Relaxed structures from a DFT study of In on Si's site at the C core of the basal 30° Shockley partial in SiC (P63mc)

They can include metastable forms and reference structures, such as a clean host or a free molecule. Learned potentials proposed many of the starting structures, and made any amorphous part.

The defect in the dipole's cell (C448InSi447, charge +1), relaxed in r2SCAN:
896
Lattice="19.1785 -20.1684 -0.681 18.2296 20.1684 0.7312 0 0 12.3107" pbc="T T T"
C 20.711 -0.313 0.02
Si 17.137 0.308 0.038
Si 20.817 -2.202 0.14
C 15.384 -0.334 0.098
C 17.268 -17.958 0.187
Si 20.833 -17.332 0.192
C 20.885 -15.442 0.246
C 20.898 -5.354 0.246
Si 19.106 -4.732 0.234
C 19.054 -2.836 0.165
C 24.437 -2.799 0.192
Si 15.488 -2.224 0.201
Si 26.213 -2.15 0.21
In 11.91 0.329 0.162
C 15.552 -15.437 0.282
Si 19.113 -14.809 0.257
C 19.14 -12.915 0.29
C 24.498 -12.922 0.313
Si 15.586 -12.291 0.325
Si 20.925 -12.29 0.291
C 15.593 -10.409 0.326
C 20.932 -10.399 0.303
Si 17.37 -9.775 0.303
Si 22.713 -9.762 0.324
C 17.364 -7.883 0.287
C 22.707 -7.86 0.319
Si 15.584 -7.266 0.302
Si 20.919 -7.246 0.286
C 15.564 -5.382 0.276
Si 13.784 -4.762 0.315
Si 24.473 -4.699 0.282
C 13.74 -2.869 0.284
Si 10.246 -2.369 0.322
C 13.805 -12.907 0.364
Si 26.285 -12.299 0.359
C 10.257 -10.396 0.429
C 26.286 -10.396 0.385
Si 12.037 -9.779 0.377
Si 28.07 -9.764 0.45
C 12.034 -7.9 0.359
Si 10.254 -7.293 0.419
Si 26.284 -7.213 0.392
C 10.25 -5.422 0.422
C 26.281 -5.299 0.36
C 28.067 -7.851 0.475
Si 8.475 -4.802 0.497
Si 29.896 -4.702 0.539
C 8.472 -2.926 0.535
C 31.673 -5.347 0.592
C 29.937 -2.8 0.595
Si 4.997 -2.223 0.648
Si 8.619 0.282 0.586
C 3.219 -2.845 0.663
Si 31.754 -2.195 0.682
C 5.069 -0.327 0.748
C 31.875 -0.298 0.827
Si 3.32 0.314 0.775
Si 35.42 0.321 0.831
Si 30.148 0.351 0.896
C 3.422 2.204 0.87
Si 7.04 2.8 0.934
C 8.84 2.132 0.976
C 30.203 2.242 1.02
Si 33.742 2.846 0.956
C 7.083 4.696 0.992
Si 5.298 5.343 0.963
Si 28.487 2.972 1.144
Si 10.693 5.319 1.118
Si 32.02 5.375 1.068
C 10.687 7.229 1.122
C 28.488 4.821 1.165
Si 26.708 5.422 1.245
C 26.708 7.295 1.235
Si 12.473 7.862 1.206
Si 28.487 7.903 1.174
C 12.465 9.762 1.215
Si 24.925 10.397 1.229
C 24.928 12.277 1.225
Si 12.473 12.924 1.245
C 24.996 2.254 1.325
C 12.504 4.734 1.272
C 23.181 4.753 1.327
Si 16.073 5.349 1.328
Si 21.4 5.373 1.346
C 16.051 7.248 1.284
C 21.383 7.264 1.312
Si 17.826 7.876 1.305
Si 23.151 7.897 1.287
C 17.818 9.766 1.292
C 23.149 9.775 1.267
Si 14.25 10.393 1.261
Si 19.596 10.399 1.293
C 14.254 12.295 1.28
C 19.604 12.293 1.299
Si 17.828 12.916 1.307
Si 23.158 12.907 1.27
C 17.853 14.806 1.337
C 23.174 14.79 1.3
Si 16.082 15.438 1.335
Si 21.41 15.43 1.335
C 14.321 2.185 1.425
C 19.705 2.214 1.434
Si 12.507 2.849 1.355
Si 17.912 2.835 1.43
Si 23.216 2.868 1.379
C 17.863 4.725 1.361
C 16.131 17.334 1.394
Si 17.923 17.963 1.413
C 23.349 -0.298 1.539
Si 19.807 0.319 1.542
Si 25.069 0.36 1.456
C 18 19.859 1.49
C 18.061 -0.324 1.582
Si 14.473 0.281 1.647
C 19.929 -17.96 1.716
Si 18.167 -17.329 1.735
C 16.396 -2.852 1.74
C 21.733 -2.824 1.701
Si 18.15 -2.214 1.693
Si 23.501 -2.185 1.697
C 18.214 -15.441 1.791
Si 16.448 -14.806 1.821
Si 21.79 -14.814 1.795
C 21.817 -12.916 1.828
Si 18.252 -12.292 1.834
C 18.261 -10.405 1.84
Si 20.039 -9.769 1.839
C 14.696 -7.888 1.85
C 20.032 -7.874 1.827
Si 18.249 -7.256 1.819
C 18.228 -5.368 1.785
C 23.583 -5.334 1.822
Si 16.442 -4.746 1.798
Si 21.782 -4.72 1.779
C 27.204 -2.725 1.822
C 16.471 -12.916 1.854
Si 12.925 -12.278 1.914
Si 23.604 -12.292 1.85
C 12.928 -10.403 1.908
C 23.609 -10.394 1.869
Si 14.704 -9.776 1.868
Si 25.392 -9.758 1.914
C 25.387 -7.845 1.921
Si 12.915 -7.273 1.886
Si 23.597 -7.232 1.863
C 12.898 -5.388 1.874
Si 11.115 -4.77 1.947
Si 27.19 -4.662 1.905
Si 12.854 -2.283 1.858
C 12.769 -0.454 1.93
Si 9.364 -9.778 1.977
C 9.362 -7.904 1.964
Si 7.589 -7.282 2.025
Si 28.966 -7.225 2.032
C 7.597 -5.408 2.049
C 28.976 -5.316 2.047
C 11.068 -2.841 1.95
Si 5.839 -4.752 2.105
Si 7.667 -2.262 2.116
Si 29.044 -2.171 2.132
Si 32.583 -4.723 2.155
C 5.877 -2.856 2.161
C 32.631 -2.824 2.22
Si 2.347 -2.209 2.213
C 7.829 -0.365 2.188
Si 34.433 -2.202 2.26
C 2.417 -0.314 2.29
Si 0.665 0.319 2.312
Si 6.021 0.291 2.277
C 29.252 -0.291 2.428
C 34.518 -0.307 2.358
Si 32.765 0.33 2.392
Si 27.621 0.549 2.41
C 6.122 2.178 2.441
Si 4.34 2.822 2.427
C 32.845 2.218 2.49
C 4.391 4.715 2.485
Si 9.785 2.73 2.617
Si 31.099 2.865 2.561
C 9.791 4.65 2.619
C 31.125 4.748 2.612
Si 7.999 5.314 2.556
C 8.006 7.227 2.582
C 27.613 2.362 2.705
Si 29.372 5.418 2.695
C 29.375 7.291 2.705
Si 9.791 7.857 2.652
C 9.786 9.762 2.679
Si 11.569 10.396 2.744
Si 25.843 2.925 2.833
C 25.826 4.791 2.803
Si 13.4 5.351 2.807
Si 24.05 5.399 2.849
C 13.378 7.248 2.765
C 24.042 7.281 2.824
Si 15.156 7.872 2.812
Si 20.492 7.885 2.848
Si 25.816 7.903 2.78
C 15.146 9.765 2.806
C 20.486 9.77 2.831
C 25.815 9.774 2.761
Si 16.926 10.396 2.829
Si 22.261 10.402 2.811
C 11.569 12.305 2.77
C 16.933 12.293 2.841
C 22.268 12.289 2.812
Si 15.154 12.916 2.828
Si 20.495 12.914 2.839
C 11.608 2.13 2.893
C 22.357 2.229 2.938
C 15.19 4.715 2.869
C 20.527 4.735 2.897
Si 18.742 5.36 2.892
C 18.72 7.255 2.851
C 15.178 14.81 2.858
C 20.517 14.801 2.869
Si 18.75 15.435 2.885
C 18.794 17.33 2.942
C 26.056 -0.251 3.013
C 17.036 2.204 2.98
Si 15.231 2.822 2.951
Si 20.573 2.848 2.958
C 20.706 -0.313 3.102
Si 17.165 0.307 3.105
Si 22.448 0.336 3.058
C 19.055 -2.837 3.245
Si 20.816 -2.202 3.22
C 15.435 -0.344 3.165
C 17.268 -17.958 3.264
Si 20.835 -17.333 3.267
C 20.886 -15.443 3.324
Si 19.113 -14.81 3.335
C 20.898 -5.355 3.325
Si 19.106 -4.732 3.313
C 24.45 -2.788 3.268
Si 15.501 -2.236 3.275
Si 26.234 -2.131 3.291
C 15.552 -15.437 3.36
C 13.806 -12.907 3.442
C 19.14 -12.916 3.367
C 24.498 -12.922 3.39
Si 15.586 -12.291 3.4
Si 20.925 -12.29 3.368
C 15.593 -10.409 3.401
C 20.932 -10.399 3.38
Si 17.371 -9.777 3.38
Si 22.713 -9.764 3.402
C 12.034 -7.9 3.436
C 17.366 -7.886 3.363
C 22.706 -7.862 3.397
Si 15.587 -7.271 3.38
Si 20.918 -7.247 3.364
C 15.572 -5.391 3.353
C 26.283 -5.299 3.436
Si 13.792 -4.783 3.402
Si 24.478 -4.694 3.359
C 13.762 -2.911 3.369
Si 11.822 0.241 3.364
C 10.256 -10.394 3.507
C 26.287 -10.4 3.461
Si 12.037 -9.779 3.453
Si 28.07 -9.766 3.527
Si 10.254 -7.292 3.488
Si 26.285 -7.213 3.469
C 10.249 -5.422 3.495
C 28.067 -7.852 3.552
Si 8.478 -4.793 3.586
Si 29.894 -4.702 3.62
C 8.477 -2.917 3.646
Si 10.235 -2.319 3.602
C 31.672 -5.347 3.67
C 3.22 -2.844 3.734
C 29.933 -2.799 3.683
Si 5 -2.222 3.718
Si 31.749 -2.19 3.765
C 5.081 -0.326 3.789
Si 3.327 0.313 3.831
Si 8.603 0.266 3.841
C 31.854 -0.293 3.918
Si 35.423 0.321 3.909
C 3.426 2.202 3.944
Si 30.108 0.361 3.991
Si 7.036 2.805 4.019
Si 33.742 2.846 4.033
Si 5.299 5.345 4.04
C 8.812 2.141 4.08
C 30.205 2.242 4.103
C 7.081 4.698 4.072
Si 32.021 5.375 4.145
Si 7.11 7.862 4.117
C 10.226 -0.509 4.178
Si 28.481 2.933 4.229
C 28.484 4.799 4.246
Si 10.7 5.301 4.193
C 10.691 7.217 4.197
C 12.504 4.692 4.329
Si 26.71 5.417 4.323
C 26.708 7.292 4.312
Si 12.473 7.86 4.284
Si 28.486 7.905 4.252
C 12.464 9.761 4.293
C 23.149 9.775 4.345
Si 14.249 10.392 4.338
Si 24.925 10.398 4.307
C 24.929 12.278 4.302
Si 12.473 12.924 4.323
Si 23.159 12.908 4.346
C 24.998 2.262 4.399
Si 12.538 2.797 4.424
C 17.865 4.724 4.44
C 23.181 4.753 4.404
Si 16.076 5.348 4.407
Si 21.401 5.374 4.423
C 16.053 7.246 4.362
C 21.383 7.264 4.389
Si 17.827 7.876 4.383
Si 23.152 7.897 4.364
C 17.818 9.766 4.37
Si 19.596 10.399 4.371
C 14.253 12.294 4.358
C 19.604 12.292 4.377
Si 17.828 12.915 4.385
C 17.853 14.805 4.415
C 23.174 14.791 4.373
Si 16.082 15.438 4.413
Si 21.41 15.431 4.41
Si 25.109 0.377 4.516
C 14.358 2.187 4.498
C 19.705 2.214 4.513
Si 17.913 2.834 4.51
Si 23.218 2.869 4.455
C 16.132 17.334 4.472
Si 17.923 17.963 4.49
C 23.372 -0.29 4.604
Si 19.805 0.319 4.625
C 18 19.858 4.57
C 18.058 -0.323 4.669
Si 14.547 0.291 4.683
C 19.932 -17.961 4.793
Si 18.168 -17.33 4.812
C 16.395 -2.852 4.822
C 21.739 -2.821 4.776
Si 18.151 -2.213 4.773
Si 23.507 -2.178 4.77
C 12.863 -0.376 4.811
C 18.215 -15.442 4.868
Si 16.447 -14.806 4.899
Si 21.789 -14.811 4.873
C 16.47 -12.915 4.932
C 21.816 -12.914 4.905
Si 18.252 -12.292 4.912
Si 23.605 -12.293 4.928
C 18.26 -10.405 4.918
C 23.609 -10.395 4.947
Si 14.709 -9.783 4.946
Si 20.039 -9.77 4.917
C 14.707 -7.902 4.928
C 20.032 -7.874 4.905
Si 18.248 -7.257 4.897
Si 23.598 -7.232 4.938
C 18.228 -5.369 4.863
C 23.585 -5.335 4.897
Si 16.442 -4.746 4.878
Si 21.785 -4.719 4.856
C 27.197 -2.732 4.903
Si 12.885 -2.273 4.901
Si 12.925 -12.277 4.991
C 12.928 -10.403 4.985
Si 25.393 -9.76 4.991
C 9.364 -7.896 5.042
C 25.388 -7.846 4.997
Si 12.93 -7.298 4.967
C 12.928 -5.435 4.955
Si 11.158 -4.845 5.021
Si 27.189 -4.663 4.983
C 11.172 -3.015 5.024
Si 9.365 -9.774 5.055
Si 7.588 -7.28 5.102
Si 28.965 -7.225 5.109
C 7.59 -5.407 5.126
C 28.974 -5.318 5.126
Si 5.829 -4.757 5.183
Si 32.584 -4.724 5.232
C 5.844 -2.87 5.241
Si 7.604 -2.251 5.198
Si 29.022 -2.158 5.213
C 32.634 -2.826 5.295
Si 2.355 -2.209 5.29
Si 34.434 -2.202 5.337
C 7.615 -0.357 5.289
C 2.436 -0.314 5.366
C 34.522 -0.307 5.433
Si 0.674 0.317 5.388
Si 5.929 0.305 5.364
C 29.161 -0.264 5.495
Si 32.773 0.332 5.462
C 6.1 2.19 5.52
Si 4.332 2.833 5.506
C 32.847 2.219 5.567
Si 31.102 2.867 5.636
C 4.387 4.721 5.562
Si 8.002 5.313 5.633
Si 9.801 2.743 5.684
C 9.796 4.656 5.698
C 31.126 4.75 5.689
C 8.007 7.225 5.66
Si 9.793 7.852 5.728
C 27.592 2.365 5.781
Si 29.373 5.42 5.765
C 13.374 7.233 5.838
C 29.376 7.292 5.779
C 9.786 9.759 5.755
C 25.816 9.776 5.838
Si 11.568 10.397 5.821
C 11.569 12.305 5.847
C 10.245 -0.52 5.91
Si 25.831 2.931 5.91
C 15.19 4.713 5.949
C 25.822 4.795 5.882
Si 13.392 5.327 5.88
Si 24.048 5.401 5.927
C 18.722 7.255 5.929
C 24.042 7.282 5.901
Si 15.154 7.866 5.888
Si 20.492 7.885 5.926
Si 25.816 7.904 5.857
C 15.143 9.761 5.883
C 20.486 9.77 5.908
Si 16.925 10.394 5.906
Si 22.262 10.403 5.888
C 16.932 12.292 5.919
C 22.269 12.291 5.889
Si 15.154 12.916 5.906
Si 20.496 12.915 5.916
C 15.179 14.809 5.936
C 20.518 14.802 5.946
C 11.637 2.153 5.955
C 22.361 2.229 6.015
Si 15.235 2.821 6.034
Si 20.575 2.848 6.036
C 20.528 4.735 5.975
Si 18.744 5.361 5.97
Si 18.751 15.436 5.963
C 18.798 17.331 6.019
C 25.968 -0.283 6.08
Si 22.46 0.337 6.127
Si 27.604 0.552 6.084
C 17.037 2.204 6.062
C 20.719 -0.313 6.176
Si 11.872 0.26 6.224
Si 17.155 0.308 6.196
C 17.268 -17.958 6.342
Si 20.834 -17.332 6.346
C 19.061 -2.838 6.321
C 24.437 -2.798 6.347
Si 20.822 -2.202 6.296
C 15.41 -0.337 6.255
C 15.551 -15.437 6.438
C 20.885 -15.443 6.401
Si 19.113 -14.81 6.412
C 19.14 -12.916 6.445
Si 20.925 -12.29 6.446
C 17.365 -7.885 6.443
Si 20.92 -7.247 6.441
C 15.567 -5.385 6.432
C 20.901 -5.355 6.402
Si 19.109 -4.733 6.389
Si 24.473 -4.699 6.437
C 13.752 -2.877 6.443
Si 15.5 -2.227 6.358
Si 26.213 -2.15 6.365
C 13.805 -12.908 6.52
C 24.5 -12.925 6.468
Si 15.586 -12.291 6.48
C 15.593 -10.409 6.481
C 20.932 -10.399 6.458
C 26.287 -10.4 6.538
Si 12.036 -9.782 6.533
Si 17.371 -9.776 6.459
Si 22.713 -9.763 6.479
C 12.032 -7.904 6.515
C 22.707 -7.861 6.474
Si 15.585 -7.269 6.457
Si 26.284 -7.213 6.547
C 26.281 -5.299 6.515
Si 13.787 -4.768 6.474
Si 10.253 -2.323 6.495
C 10.256 -10.397 6.584
Si 28.07 -9.766 6.603
C 28.066 -7.852 6.63
Si 10.253 -7.292 6.574
C 10.25 -5.42 6.578
C 31.673 -5.347 6.747
Si 8.48 -4.788 6.652
Si 29.896 -4.702 6.694
C 8.488 -2.909 6.69
Si 8.666 0.249 6.742
C 3.219 -2.845 6.818
C 29.937 -2.799 6.75
Si 4.997 -2.222 6.803
Si 31.754 -2.195 6.838
C 5.071 -0.327 6.899
Si 3.323 0.313 6.927
C 31.875 -0.298 6.982
Si 35.42 0.321 6.986
C 3.423 2.203 7.024
Si 30.148 0.351 7.051
C 8.845 2.117 7.139
Si 7.049 2.79 7.089
Si 33.742 2.846 7.111
C 7.088 4.688 7.148
Si 5.302 5.34 7.117
C 30.203 2.242 7.176
Si 32.02 5.374 7.223
Si 7.111 7.863 7.194
Si 28.487 2.972 7.299
C 28.488 4.821 7.32
Si 10.698 5.301 7.274
C 10.69 7.218 7.277
Si 28.486 7.902 7.329
C 12.497 4.687 7.412
Si 26.707 5.421 7.4
C 16.053 7.247 7.439
C 26.707 7.294 7.39
Si 12.472 7.86 7.358
Si 23.152 7.897 7.442
C 12.464 9.76 7.368
C 17.818 9.766 7.448
C 23.149 9.775 7.423
Si 14.249 10.392 7.416
Si 19.596 10.399 7.448
Si 24.925 10.398 7.384
C 14.253 12.294 7.435
C 24.928 12.278 7.379
Si 12.473 12.924 7.4
Si 23.158 12.908 7.425
C 24.997 2.254 7.48
Si 12.523 2.785 7.508
Si 23.217 2.868 7.535
C 17.866 4.726 7.516
C 23.181 4.753 7.483
Si 16.076 5.349 7.485
Si 21.401 5.374 7.502
C 21.383 7.264 7.467
Si 17.827 7.876 7.46
C 19.603 12.293 7.454
Si 17.828 12.915 7.462
C 17.853 14.805 7.492
C 23.174 14.791 7.455
Si 16.082 15.438 7.49
Si 21.41 15.43 7.49
C 16.131 17.334 7.549
Si 25.07 0.36 7.612
C 14.34 2.186 7.579
C 19.708 2.215 7.59
Si 17.916 2.836 7.588
Si 17.922 17.963 7.567
C 18 19.859 7.645
C 18.076 -0.325 7.735
C 23.35 -0.298 7.696
Si 19.815 0.32 7.698
Si 18.158 -2.214 7.847
C 12.661 -0.358 7.842
Si 14.458 0.292 7.759
C 19.929 -17.96 7.871
Si 18.167 -17.329 7.89
C 18.214 -15.441 7.946
Si 21.79 -14.814 7.949
C 18.231 -5.37 7.94
Si 21.783 -4.72 7.935
C 16.406 -2.855 7.892
C 21.735 -2.823 7.858
Si 23.502 -2.185 7.853
Si 16.448 -14.806 7.977
C 16.471 -12.916 8.009
C 21.817 -12.916 7.982
Si 18.252 -12.292 7.989
Si 23.604 -12.292 8.004
C 18.261 -10.405 7.996
C 23.609 -10.394 8.023
Si 14.704 -9.777 8.023
Si 20.039 -9.77 7.994
C 14.696 -7.89 8.005
C 20.033 -7.874 7.982
Si 12.914 -7.278 8.04
Si 18.25 -7.257 7.974
Si 23.597 -7.232 8.017
C 12.896 -5.397 8.024
C 23.583 -5.334 7.978
Si 16.447 -4.747 7.952
C 27.204 -2.725 7.978
Si 12.839 -2.244 7.97
Si 12.925 -12.278 8.07
C 12.928 -10.405 8.063
Si 9.364 -9.779 8.132
Si 25.392 -9.758 8.067
C 9.361 -7.905 8.118
C 25.388 -7.845 8.075
Si 11.119 -4.77 8.099
Si 27.19 -4.662 8.06
C 11.074 -2.844 8.103
Si 7.589 -7.28 8.178
Si 28.966 -7.224 8.186
C 7.597 -5.404 8.2
C 28.975 -5.316 8.202
Si 5.838 -4.752 8.259
Si 32.583 -4.723 8.31
C 5.875 -2.857 8.316
Si 7.664 -2.26 8.269
Si 29.044 -2.171 8.288
C 7.819 -0.366 8.34
C 32.631 -2.824 8.375
Si 2.347 -2.209 8.367
Si 34.433 -2.202 8.415
C 2.417 -0.314 8.444
Si 6.02 0.29 8.426
C 34.519 -0.307 8.513
Si 0.665 0.319 8.466
Si 32.765 0.33 8.547
C 29.253 -0.291 8.584
Si 27.622 0.549 8.564
C 6.12 2.177 8.595
C 32.845 2.218 8.645
Si 4.34 2.822 8.58
C 4.391 4.715 8.639
Si 31.099 2.865 8.716
Si 7.998 5.315 8.711
C 8.006 7.228 8.738
Si 9.78 2.733 8.77
C 9.789 4.654 8.777
C 31.125 4.748 8.768
Si 29.372 5.418 8.85
Si 9.791 7.858 8.804
C 9.785 9.763 8.832
C 27.614 2.362 8.86
Si 13.397 5.347 8.946
C 13.377 7.246 8.909
C 29.375 7.29 8.86
Si 25.816 7.903 8.935
C 25.815 9.774 8.916
Si 11.569 10.397 8.898
C 11.569 12.305 8.925
C 11.602 2.132 9.049
Si 25.843 2.925 8.988
C 15.189 4.715 9.022
C 25.826 4.79 8.958
Si 18.742 5.361 9.049
Si 24.05 5.399 9.005
C 18.721 7.255 9.007
C 24.042 7.281 8.979
Si 15.155 7.871 8.964
Si 20.492 7.885 9.004
C 15.145 9.764 8.961
C 20.486 9.77 8.986
Si 16.926 10.396 8.984
Si 22.261 10.402 8.966
C 16.932 12.293 8.996
C 22.267 12.289 8.966
Si 15.154 12.916 8.983
Si 20.495 12.914 8.994
C 15.178 14.81 9.014
C 20.516 14.801 9.023
Si 18.749 15.435 9.04
C 17.037 2.205 9.135
C 22.357 2.229 9.094
Si 15.231 2.821 9.11
Si 20.573 2.848 9.115
C 20.527 4.735 9.054
C 18.794 17.33 9.096
C 26.056 -0.251 9.169
Si 17.163 0.308 9.244
Si 22.449 0.337 9.215
C 15.432 -0.341 9.277
C 20.707 -0.313 9.26
C 17.269 -17.958 9.419
Si 20.834 -17.332 9.422
C 19.055 -2.836 9.402
C 24.45 -2.788 9.424
Si 15.499 -2.232 9.414
Si 20.817 -2.201 9.376
Si 26.234 -2.131 9.446
Si 11.81 0.239 9.436
C 15.552 -15.437 9.515
C 20.886 -15.442 9.479
Si 19.113 -14.81 9.49
C 19.14 -12.915 9.523
C 24.496 -12.919 9.545
Si 20.925 -12.29 9.523
C 20.932 -10.399 9.536
Si 17.371 -9.777 9.535
C 17.366 -7.886 9.518
Si 15.587 -7.27 9.534
Si 20.919 -7.246 9.52
C 15.572 -5.39 9.505
C 20.899 -5.355 9.481
Si 13.793 -4.778 9.536
Si 19.106 -4.732 9.468
Si 24.478 -4.693 9.514
C 13.761 -2.904 9.479
C 13.806 -12.908 9.597
Si 15.587 -12.291 9.556
Si 26.284 -12.298 9.589
C 15.594 -10.409 9.556
C 26.286 -10.395 9.614
Si 12.037 -9.78 9.609
Si 22.713 -9.763 9.557
C 12.034 -7.901 9.592
C 22.706 -7.862 9.552
Si 10.253 -7.295 9.642
Si 26.285 -7.213 9.624
C 10.248 -5.425 9.647
C 26.283 -5.299 9.591
C 10.256 -10.395 9.662
Si 28.069 -9.764 9.681
C 28.067 -7.851 9.707
Si 8.476 -4.798 9.739
Si 10.233 -2.338 9.739
C 31.672 -5.347 9.826
Si 29.894 -4.702 9.775
C 8.473 -2.923 9.798
C 29.933 -2.799 9.838
C 3.218 -2.845 9.889
Si 4.997 -2.224 9.871
Si 31.749 -2.19 9.92
C 5.078 -0.327 9.942
Si 3.323 0.313 9.986
Si 8.579 0.278 9.974
C 31.854 -0.293 10.074
Si 35.423 0.321 10.064
Si 30.108 0.361 10.146
C 3.424 2.203 10.099
C 8.804 2.152 10.235
Si 7.029 2.812 10.171
Si 33.742 2.846 10.189
C 7.074 4.705 10.226
Si 5.294 5.348 10.194
C 10.188 -0.528 10.312
C 30.205 2.241 10.258
Si 10.694 5.32 10.346
Si 32.021 5.375 10.3
Si 28.482 2.933 10.384
C 28.484 4.799 10.401
C 10.688 7.23 10.351
Si 12.473 7.862 10.434
Si 28.486 7.904 10.407
C 12.465 9.762 10.447
C 12.504 4.728 10.467
Si 26.71 5.416 10.478
C 16.05 7.247 10.517
C 21.383 7.264 10.545
C 26.708 7.292 10.468
Si 17.826 7.876 10.538
Si 23.151 7.897 10.52
C 17.818 9.766 10.525
C 23.149 9.775 10.5
Si 14.249 10.394 10.493
Si 19.596 10.399 10.526
Si 24.925 10.398 10.461
C 14.253 12.295 10.513
C 19.604 12.292 10.532
C 24.928 12.278 10.455
Si 12.473 12.924 10.478
Si 17.828 12.915 10.54
Si 23.158 12.907 10.5
C 23.173 14.79 10.527
C 24.998 2.262 10.555
Si 12.52 2.844 10.567
Si 23.218 2.869 10.611
C 17.862 4.724 10.595
C 23.181 4.753 10.56
Si 16.072 5.348 10.562
Si 21.401 5.374 10.579
C 17.853 14.805 10.57
Si 16.082 15.438 10.568
Si 21.41 15.43 10.565
C 16.132 17.334 10.627
Si 17.923 17.963 10.646
Si 25.109 0.377 10.672
C 14.34 2.187 10.651
C 19.702 2.214 10.669
Si 17.909 2.834 10.666
C 18.001 19.858 10.725
C 12.902 -0.449 10.756
C 18.044 -0.322 10.819
C 23.371 -0.29 10.761
Si 14.54 0.28 10.795
Si 19.797 0.319 10.78
C 19.932 -17.961 10.949
C 21.738 -2.821 10.933
Si 18.144 -2.212 10.926
Si 23.506 -2.179 10.926
Si 18.168 -17.33 10.967
C 18.215 -15.441 11.024
Si 21.787 -14.81 11.028
C 18.225 -5.367 11.018
Si 16.438 -4.743 11.031
Si 21.784 -4.719 11.012
C 16.386 -2.847 10.973
Si 12.89 -2.279 11.016
Si 16.447 -14.806 11.055
C 16.47 -12.915 11.087
C 21.815 -12.913 11.061
Si 12.925 -12.277 11.147
Si 18.252 -12.292 11.067
Si 23.603 -12.291 11.083
C 12.929 -10.402 11.141
C 18.26 -10.405 11.074
C 23.609 -10.394 11.102
Si 14.709 -9.782 11.101
Si 20.039 -9.77 11.072
Si 25.392 -9.757 11.146
C 14.708 -7.901 11.082
C 20.031 -7.873 11.06
Si 12.933 -7.295 11.119
Si 18.247 -7.256 11.052
Si 23.597 -7.231 11.094
C 12.933 -5.431 11.102
C 23.584 -5.334 11.053
Si 27.189 -4.664 11.138
C 27.198 -2.732 11.058
Si 9.365 -9.775 11.21
C 9.365 -7.897 11.197
C 25.388 -7.845 11.153
Si 11.16 -4.852 11.17
C 11.177 -3.024 11.163
Si 7.587 -7.284 11.257
Si 28.966 -7.225 11.264
C 7.588 -5.412 11.279
C 28.974 -5.318 11.281
Si 5.827 -4.76 11.337
Si 7.597 -2.262 11.349
Si 32.584 -4.724 11.387
C 5.84 -2.873 11.395
Si 2.354 -2.209 11.445
Si 29.022 -2.158 11.369
C 7.595 -0.361 11.431
C 32.634 -2.826 11.451
Si 34.434 -2.202 11.492
C 2.436 -0.313 11.522
Si 0.673 0.318 11.544
Si 5.909 0.311 11.522
C 34.523 -0.307 11.588
Si 32.773 0.332 11.617
C 29.162 -0.264 11.65
C 6.095 2.193 11.675
C 32.847 2.219 11.722
Si 4.327 2.836 11.661
C 4.384 4.724 11.718
Si 9.777 2.811 11.834
Si 31.102 2.867 11.791
C 31.126 4.75 11.845
Si 7.987 5.34 11.786
C 7.997 7.244 11.816
C 10.044 -0.621 11.924
C 27.592 2.365 11.937
C 9.766 4.708 11.85
Si 29.373 5.42 11.92
C 29.376 7.292 11.935
Si 9.788 7.86 11.883
C 9.785 9.765 11.91
C 25.822 4.795 12.038
Si 13.392 5.343 12.032
C 13.374 7.243 11.992
Si 15.154 7.87 12.043
Si 25.816 7.904 12.012
C 15.144 9.764 12.039
C 25.816 9.776 11.993
Si 11.569 10.397 11.976
Si 22.261 10.402 12.044
C 11.57 12.305 12.003
C 22.269 12.291 12.044
C 11.584 2.397 12.092
Si 25.831 2.931 12.065
C 15.184 4.712 12.104
C 20.527 4.735 12.13
Si 18.742 5.36 12.125
Si 24.048 5.401 12.083
C 18.721 7.255 12.084
C 24.042 7.282 12.057
Si 20.492 7.885 12.081
C 20.486 9.77 12.064
Si 16.926 10.396 12.062
C 16.932 12.293 12.074
Si 15.154 12.916 12.061
Si 20.496 12.915 12.072
C 15.179 14.809 12.091
C 20.518 14.802 12.101
Si 18.751 15.436 12.118
C 25.969 -0.283 12.235
Si 27.604 0.552 12.238
C 17.029 2.204 12.217
C 22.359 2.229 12.171
Si 15.222 2.816 12.187
Si 20.574 2.847 12.191
C 18.797 17.331 12.175
Si 22.455 0.336 12.282
